Relaxed structures from a DFT study of a Si dangling bond (backed by three Si) near the interface of La-doped HfO2/SiO2 on Si(001)

They can include metastable forms and reference structures, such as a clean host or a free molecule. Learned potentials proposed many of the starting structures, and made any amorphous part.

A periodic cell (H7Hf58La8O256Si244, charge -1), relaxed in HSE06:
573
Lattice="10.8885 10.8885 0 -10.8885 10.8885 0 -0.2157 0.2866 38.3443" pbc="T T T"
Si -3.538 12.39 0.158
Si 7.351 12.39 0.157
Si -4.465 6.606 0.344
Si 6.424 6.606 0.344
Si -7.34 9.475 0.306
Si 3.55 9.475 0.304
Si -1.642 3.967 0.47
Si 4.3 4.356 0.533
Si 1.631 7.024 0.47
Si -0.953 10.041 0.531
Si 9.935 10.041 0.529
Si -1.641 14.857 0.468
Si 4.299 15.244 0.533
Si 1.631 17.913 0.47
Si 0.68 0.956 0.635
Si 0.68 11.844 0.635
Si -5.581 8.325 1.538
Si 5.309 8.325 1.538
Si -5.355 13.518 1.512
Si 5.534 13.518 1.511
Si -2.873 5.51 1.713
Si -0.014 8.218 1.678
Si -2.872 16.399 1.712
Si -0.015 19.107 1.677
Si -0.14 2.782 1.832
Si -8.388 10.93 1.79
Si 2.502 10.93 1.789
Si -2.651 10.983 1.814
Si 8.237 10.983 1.813
Si -0.139 13.672 1.831
Si 2.763 5.529 1.86
Si 2.763 16.417 1.86
Si -6.853 12.309 2.944
Si 4.037 12.309 2.943
Si -1.45 6.88 2.998
Si -4.17 9.599 2.967
Si 6.719 9.599 2.967
Si -4.159 14.948 3.044
Si 6.729 14.947 3.045
Si -1.45 17.769 2.998
Si 1.31 4.147 3.086
Si -6.816 6.982 3.114
Si 4.073 6.982 3.114
Si 1.309 15.037 3.086
Si 1.259 9.54 3.181
Si 1.257 20.428 3.182
Si -1.455 1.488 3.257
Si -1.454 12.378 3.257
Si 2.693 2.768 4.387
Si -5.49 5.503 4.39
Si -0.088 5.525 4.394
Si 5.398 5.503 4.39
Si -2.809 8.238 4.362
Si 8.08 8.238 4.364
Si -5.531 10.951 4.359
Si 5.359 10.952 4.359
Si 2.695 13.658 4.385
Si -0.088 16.415 4.394
Si 2.663 8.232 4.506
Si 10.812 10.948 4.505
Si -0.074 10.95 4.503
Si -2.844 13.711 4.536
Si 8.045 13.71 4.536
Si 2.662 19.121 4.506
Si 1.331 1.423 5.797
Si -1.428 4.187 5.804
Si 4.011 4.163 5.75
Si -4.125 6.856 5.758
Si 1.272 6.855 5.795
Si 6.764 6.856 5.758
Si -6.859 9.62 5.793
Si -1.468 9.582 5.778
Si 4.032 9.619 5.793
Si 9.418 9.58 5.783
Si -4.212 12.3 5.798
Si 1.333 12.314 5.796
Si 6.679 12.299 5.799
Si -1.429 15.078 5.804
Si 4.011 15.052 5.751
Si 1.271 17.746 5.796
Si -0.066 2.797 7.129
Si 2.641 5.489 7.131
Si -5.502 8.225 7.116
Si -0.085 8.241 7.134
Si 5.388 8.224 7.118
Si -2.817 10.941 7.128
Si 8.072 10.942 7.135
Si -5.551 13.689 7.143
Si -0.063 13.69 7.127
Si 5.342 13.692 7.142
Si 2.643 16.382 7.13
Si -0.084 19.129 7.141
Si -2.778 5.534 7.168
Si -8.215 10.957 7.173
Si 2.678 10.96 7.17
Si -2.778 16.424 7.17
Si 1.289 4.143 8.498
Si -1.421 6.898 8.514
Si 4.012 6.863 8.472
Si -4.159 9.59 8.491
Si 1.292 9.589 8.501
Si 6.731 9.587 8.496
Si -6.891 12.338 8.527
Si -1.446 12.314 8.466
Si 4.006 12.338 8.526
Si 9.444 12.312 8.476
Si -4.162 15.039 8.492
Si 1.288 15.039 8.498
Si 6.731 15.037 8.494
Si -1.424 17.787 8.521
Si 4.01 17.756 8.474
Si 1.289 20.479 8.511
Si -0.056 5.525 9.841
Si -5.499 10.973 9.842
Si -0.061 10.988 9.836
Si -2.828 13.643 9.846
Si 5.368 16.404 9.848
Si -0.06 0.102 9.851
Si 2.606 2.776 9.88
Si 5.363 5.51 9.853
Si -2.799 8.247 9.855
Si 2.655 8.206 9.854
Si 8.094 8.252 9.866
Si 5.401 10.98 9.85
Si 8.067 13.648 9.854
Si 2.619 13.678 9.87
Si -0.05 16.422 9.851
Si 2.658 19.098 9.861
Si -1.414 4.124 11.133
Si -1.428 15.018 11.122
Si 1.315 6.833 11.244
Si -4.152 6.876 11.207
Si -6.865 9.62 11.163
Si -1.441 9.645 11.167
Si 4.033 9.609 11.153
Si 9.45 9.647 11.184
Si -6.898 15.019 11.192
Si 3.998 15.029 11.191
Si -4.153 17.763 11.205
Si 1.263 1.444 11.286
Si -4.198 12.322 11.276
Si 1.268 12.337 11.258
Si 6.711 12.317 11.292
Si 1.31 17.74 11.261
Si -2.787 5.427 12.473
Si -5.509 8.285 12.524
Si -0.081 8.277 12.482
Si 5.385 8.285 12.533
Si 2.703 10.954 12.537
Si -2.789 16.318 12.481
Si -0.06 19.199 12.515
Si -0.139 2.833 12.614
Si 2.655 5.407 12.62
Si -8.206 10.938 12.565
Si -2.765 10.975 12.59
Si 8.155 10.994 12.622
Si -5.65 13.657 12.636
Si -0.127 13.738 12.585
Si 5.264 13.679 12.629
Si 2.677 16.319 12.617
Si -1.407 6.819 13.741
Si -1.406 17.721 13.733
Si 4.04 6.874 13.835
Si 1.294 9.635 13.835
Si -6.852 6.901 13.854
Si -4.133 9.614 13.93
Si 6.77 9.614 13.931
Si -9.654 9.717 13.908
Si -4.205 15.033 13.875
Si 6.707 15.034 13.889
Si -1.392 1.457 14.043
Si -1.474 12.399 13.978
Si 1.296 14.952 14.043
Si 1.302 4.029 14.062
Si -7.027 12.311 14.094
Si 3.902 12.309 14.076
Si 0.237 5.833 15.103
Si -2.964 7.912 15.067
Si 2.475 8.048 15.098
Si 0.308 11.358 15.065
Si 0.227 16.744 15.112
Si -2.965 18.793 15.073
Si 2.445 18.98 15.093
Si -5.264 5.788 15.166
Si -5.27 16.669 15.17
Si -5.293 11.193 15.257
Si 5.619 11.188 15.267
Si -3.138 13.506 15.301
Si 7.794 13.483 15.29
Si 1.889 2.09 15.413
Si -10.677 11.254 15.369
Si 1.98 13.062 15.396
O 1.345 6.96 15.544
O 1.35 17.847 15.545
O -4.104 6.876 15.629
O -4.111 17.757 15.625
O -4.204 12.332 15.737
O 6.689 12.338 15.738
O -2.039 8.37 16.342
O -2.042 19.233 16.349
H -0.097 10.863 16.397
H -5.872 16.102 16.403
H 5.024 16.107 16.4
O -0.411 5.432 16.543
O -7.733 8.595 16.484
O 3.168 8.589 16.477
O -0.412 16.318 16.547
O -5.839 10.459 16.616
O 5.041 10.475 16.625
O -2.684 3.416 16.656
O -2.69 14.308 16.659
O 2.046 2.36 17.08
O 2.02 13.234 17.069
Si -7.094 9.777 17.358
Si 3.791 9.779 17.355
O -8.206 10.846 17.731
O 2.645 10.835 17.688
Si -1.985 8.305 17.935
Si -1.982 19.193 17.941
Si -0.376 5.626 18.121
Si -0.378 16.514 18.126
Si -2.758 3.963 18.165
Si -2.763 14.856 18.172
O -3.65 5.309 18.349
Si 1.905 12.139 18.293
Si -8.976 12.15 18.291
O -1.447 9.728 18.423
O 9.438 9.725 18.43
O -3.656 16.2 18.353
O -1.01 7.1 18.537
O -3.453 7.974 18.511
O 7.436 7.976 18.518
O -1.011 17.984 18.547
O 0.378 0.816 18.631
O 0.363 11.698 18.603
O -1.279 4.41 18.686
O -1.282 15.295 18.685
O 1.099 5.599 18.775
O -6.561 9.156 18.767
O 4.309 9.167 18.768
O 1.099 16.479 18.776
O -5.692 6.695 19.083
O 5.191 6.707 19.076
O -3.399 13.695 19.074
O 7.491 13.696 19.073
Si -4.073 6.626 19.187
Si -4.079 17.52 19.19
Si -0.59 10.674 19.418
Si 10.303 10.675 19.412
Si -6.612 7.847 19.734
Si 4.27 7.854 19.736
O -8.324 12.593 19.711
O 2.557 12.577 19.704
O -5.197 11.895 19.884
O 5.687 11.897 19.885
O 2.8 7.221 20.002
O 2.804 18.104 19.999
O 3.196 4.661 20.131
Si 2.041 5.783 20.072
O 3.195 15.544 20.129
Si 2.043 16.669 20.071
O 0.306 9.574 20.254
Si -4.346 13.189 20.269
Si 6.544 13.191 20.267
O 0.298 20.457 20.262
O -1.548 11.458 20.416
O 9.338 11.454 20.413
O -3.609 6.664 20.736
O -5.301 14.483 20.669
O 5.587 14.484 20.667
O -3.618 17.551 20.74
O -8.036 9.891 20.862
O 2.856 9.891 20.867
O -5.797 8.467 21.016
O 5.093 8.472 21.012
Hf -6.158 10.596 21.037
Hf 4.735 10.6 21.046
O 0.58 3.112 21.269
O 0.582 14.003 21.266
Si -6.633 15.19 21.3
Si 4.256 15.191 21.299
O 1.052 5.682 21.381
O 1.055 16.571 21.382
La -0.96 7.423 21.484
Si -9.495 9.79 21.477
Si 1.395 9.789 21.478
La -0.953 18.319 21.481
O -1.395 5.021 21.605
Hf -8.768 12.847 21.642
Hf 2.119 12.848 21.65
O -3.449 13.008 21.61
O 7.437 13.008 21.61
O -1.393 15.913 21.6
O -2.423 9.177 21.658
O 8.463 9.175 21.662
Si 0.054 4.435 21.979
Si 0.054 15.326 21.977
O 4.885 5.578 22.061
Hf -2.552 11.181 22.091
Hf 8.338 11.181 22.085
O 4.884 16.468 22.059
O -9.829 11.202 22.228
O 1.058 11.202 22.225
Hf -4.12 8.308 22.323
Hf 6.769 8.305 22.324
O -4.575 10.405 22.313
O 6.313 10.405 22.319
O -6.978 11.799 22.339
O 3.909 11.805 22.34
La -3.577 4.635 22.43
O 1.071 8.562 22.43
O -7.422 14.286 22.37
O 3.465 14.289 22.37
La -3.576 15.524 22.431
O 1.075 19.452 22.433
O -3.095 6.806 23.158
O -3.097 17.692 23.161
O -1.299 11.467 23.532
O 9.589 11.468 23.529
O 0.052 4.187 23.563
O 0.049 15.074 23.561
O 2.626 6.823 23.712
O 2.626 17.711 23.717
O -0.689 7.448 23.754
O -5.613 8.131 23.826
O 5.274 8.131 23.825
O -0.688 18.337 23.754
Hf 4.468 6.367 23.915
O -8.932 12.864 23.929
O 1.953 12.866 23.921
Hf 4.469 17.256 23.915
O -5.088 13.345 24.112
O 5.796 13.349 24.11
Hf -6.901 12.616 24.213
Hf 3.985 12.618 24.219
O -3.349 9.111 24.343
O 7.54 9.108 24.346
O -4.748 5.086 24.412
Hf 1.135 7.891 24.446
O -4.751 15.971 24.413
Hf 1.134 18.781 24.448
Hf 0.436 0.809 24.481
Hf 0.437 11.697 24.487
Hf -2.258 7.478 24.972
O -9.566 9.949 24.966
O 1.322 9.947 24.962
O -6.741 10.789 25.044
O 4.149 10.789 25.04
Hf -2.257 18.365 24.973
Hf -5.03 9.713 25.292
Hf 5.859 9.712 25.29
Hf -0.165 4.311 25.521
O 0.772 6.075 25.466
Hf -0.165 15.2 25.521
O 0.771 16.963 25.466
O -1.897 5.482 25.57
O -1.898 16.368 25.57
O -0.492 2.159 25.72
O -0.493 13.048 25.722
Hf -4.878 14.509 25.759
Hf 6.012 14.512 25.758
O 4.17 5.908 25.862
O 4.172 16.794 25.862
O -1.065 8.475 26.248
O -6.676 13.558 26.186
O 4.214 13.562 26.186
O -1.063 19.361 26.249
O 2.222 7.965 26.298
O 2.222 18.854 26.3
O -3.159 13.866 26.421
O 7.729 13.864 26.416
O -6.077 8.657 26.593
O 4.811 8.657 26.592
Hf -8.118 9.892 26.586
Hf 2.77 9.892 26.582
O -4.222 10.882 26.666
O 6.664 10.883 26.664
O 1.524 4.041 26.797
Hf 2.312 5.973 26.782
O -3.467 7.378 26.814
O -8.989 11.748 26.829
O 1.91 11.755 26.803
O 1.524 14.929 26.796
Hf 2.312 16.86 26.781
O -3.467 18.264 26.813
O -4.576 5.024 27.317
O -4.578 15.912 27.317
Hf -1.698 1.982 27.438
Hf -5.491 6.844 27.358
Hf 5.397 6.845 27.357
Hf -1.699 12.871 27.441
O -0.999 4.096 27.533
Hf -2.593 5.437 27.532
O -0.998 14.984 27.533
Hf -2.595 16.323 27.531
O 9.7 10.912 27.748
O -1.188 10.912 27.752
Hf -7.651 12.851 27.859
Hf 3.235 12.852 27.856
Hf -1.862 8.781 28.017
O -6.793 10.87 27.979
O 4.092 10.871 27.977
Hf -1.86 19.668 28.018
O 3.789 5.969 28.299
O 3.789 16.858 28.299
O 1.094 6.15 28.418
O 1.095 17.038 28.418
O -9.125 9.547 28.462
O 1.757 9.552 28.458
Hf -4.713 11.213 28.554
Hf 6.175 11.214 28.552
O -1.66 6.798 28.688
O -1.661 17.685 28.687
O -0.119 2.146 28.796
Hf 0.699 4.063 28.791
O -0.118 13.034 28.798
Hf 0.699 14.952 28.792
O -3.259 12.662 28.949
O 7.628 12.663 28.946
O -3.46 9.583 29.042
O 7.429 9.584 29.041
Hf -10.502 11.065 29.138
O -5.827 12.991 29.082
O 5.06 12.991 29.079
O 2.531 3.374 29.152
Hf 0.381 11.064 29.15
O 2.531 14.263 29.15
O -5.098 7.205 29.309
O 5.789 7.206 29.309
O -2.865 4.643 29.425
O -2.864 15.53 29.425
O -0.509 9.159 29.492
O -0.504 20.047 29.487
O -8.584 11.806 29.618
O 2.3 11.807 29.612
Hf 1.176 7.735 29.727
Hf 1.18 18.622 29.728
O -7.653 8.007 29.878
O 3.232 8.009 29.872
Hf -7.614 10.03 30.003
Hf 3.273 10.032 29.998
Hf -4.176 14.167 30.143
Hf 6.713 14.167 30.142
Hf 4.144 6.158 30.246
O -5.605 10.194 30.173
O 5.282 10.194 30.169
Hf 4.146 17.045 30.247
O -5.777 15.301 30.526
O 5.112 15.299 30.526
Hf 6.481 8.602 30.649
O -0.036 4.628 30.651
Hf -4.408 8.601 30.65
O -0.036 15.517 30.651
Hf -1.788 5.885 30.802
O 2.192 16.651 30.85
Hf -1.788 16.775 30.8
O 2.192 5.764 30.85
O -2.758 7.613 30.91
O -2.758 18.504 30.907
O -0.162 7.136 31.02
O -0.162 18.025 31.018
O -0.072 0.53 31.148
O 1.505 9.238 31.23
O -0.075 11.419 31.157
La -7.295 13.235 31.17
La 3.593 13.237 31.167
O 1.506 20.121 31.235
O -4.78 12.892 31.666
O 6.108 12.891 31.664
O 1.194 2.895 31.759
O -3.009 4.253 31.834
Si 1.347 4.667 31.804
O -5.75 7.404 31.768
O 5.137 7.405 31.767
O 1.193 13.784 31.76
O -3.011 15.144 31.835
Si 1.347 15.556 31.805
O -7.521 10.88 31.889
O 3.367 10.883 31.884
La -1.093 8.949 31.994
La -1.09 19.84 31.989
Si 0.064 1.774 32.175
Si 0.063 12.666 32.181
O -1.432 2.325 32.298
O -1.433 13.218 32.302
O -3.607 9.574 32.48
O 7.281 9.575 32.478
O 2.958 4.289 32.559
O 2.958 15.177 32.561
O -1.611 6.534 32.929
O -1.61 17.425 32.928
Si -2.391 3.377 33.055
Hf -8.578 9.687 33.089
Hf 2.31 9.69 33.086
Si -2.393 14.27 33.057
O 0.672 5.225 33.152
O 0.671 16.114 33.152
Si -6.231 7.42 33.333
Si 4.656 7.421 33.331
Si -4.846 12.845 33.288
Si 6.042 12.844 33.285
O -7.754 7.928 33.381
O 3.133 7.931 33.378
O -6.057 13.909 33.634
O 4.833 13.909 33.632
O 0.53 1.303 33.678
O 0.53 12.195 33.683
Si 3.987 4.436 33.797
O 4.806 5.849 33.767
O -5.086 11.335 33.813
O 5.801 11.334 33.811
Si 3.988 15.324 33.797
O 4.809 16.735 33.768
Si -0.732 5.597 33.872
O 0.312 9.711 33.884
Si -4.38 9.847 33.885
Si 6.508 9.847 33.884
O -3.495 13.448 33.906
O 7.395 13.444 33.903
Si -0.733 16.489 33.872
O 0.311 20.597 33.885
O -1.551 4.217 34.125
O -5.353 8.548 34.108
O 5.535 8.548 34.107
O -1.554 15.111 34.127
O -7.82 10.667 34.645
O 3.068 10.669 34.642
Si -10.835 11.068 34.777
Si 0.054 11.069 34.779
O 3.265 4.432 35.209
O -3.478 9.877 35.242
O 7.41 9.878 35.241
O 3.269 15.32 35.212
O -0.375 6.174 35.331
O -1.453 11.403 35.267
O 9.435 11.403 35.264
O -0.374 17.067 35.331
Si -8.268 11.293 36.034
Si 2.621 11.292 36.033
O -9.887 11.002 36.085
O 1.002 11 36.087
O -8.142 12.907 36.056
O 2.745 12.907 36.056
Si 2.511 3.581 36.339
Si -2.629 10.813 36.255
Si 8.26 10.814 36.254
Si 2.511 14.469 36.338
O 0.97 4.079 36.356
O 0.971 14.969 36.352
Si 0.096 5.414 36.674
Si 0.096 16.304 36.672
O -3.62 11.866 37.038
O 7.269 11.866 37.037
O -7.421 10.636 37.261
O 3.47 10.635 37.259
H 6.839 7.416 37.45
O -1.833 9.965 37.39
O 9.056 9.966 37.388
O -1.193 4.977 37.523
O 0.936 6.504 37.495
H -4.049 7.415 37.45
O -1.193 15.865 37.52
O 0.936 17.392 37.495
H 0.811 1.789 37.66
O 3.181 3.935 37.74
H 0.81 12.676 37.659
O 3.177 14.823 37.743
O -2.87 3.122 38.211
O 5.099 5.756 38.222
O 2.412 8.474 38.245
O -2.87 14.011 38.212
O 5.097 16.645 38.221
O 2.412 19.362 38.245
